Relaxed crystal structures

Ge3N4 (R-3m), relaxed in r2SCAN:
{"group": "R-3m", "cell": {"a": 3.032, "c": 29.611}, "sites": [["Ge", "3a", 0, 0, 0], ["Ge", "6c", 0, 0, 0.236], ["N", "6c", 0, 0, 0.2991], ["N", "6c", 0, 0, 0.1171]]}

Ge3N4 (Pnma), relaxed in r2SCAN:
{"group": "Pnma", "cell": {"a": 9.973, "b": 5.899, "c": 4.849}, "sites": [["Ge", "4a", 0, 0, 0], ["Ge", "4c", 0.2791, 0.25, -0.0157], ["Ge", "4c", 0.0955, 0.25, 0.4468], ["N", "4c", 0.0943, 0.25, 0.819], ["N", "4c", 0.4302, 0.25, 0.2424], ["N", "8d", 0.1623, 0.004, 0.2555]]}

Ge3N4 (P21/c), relaxed in r2SCAN:
{"group": "P2_1/c", "cell": {"a": 5.975, "b": 4.835, "c": 10.027, "beta": 93.79}, "sites": [["Ge", "2a", 0, 0, 0], ["Ge", "4e", 0.2133, 0.9775, 0.2846], ["Ge", "4e", 0.274, 0.4478, 0.0974], ["Ge", "2b", 0.5, 0, 0], ["N", "4e", 0.2524, 0.8214, 0.0983], ["N", "4e", 0.2362, 0.2448, 0.4326], ["N", "4e", 0.0327, 0.2543, 0.1662], ["N", "4e", 0.5322, 0.2681, 0.1504]]}
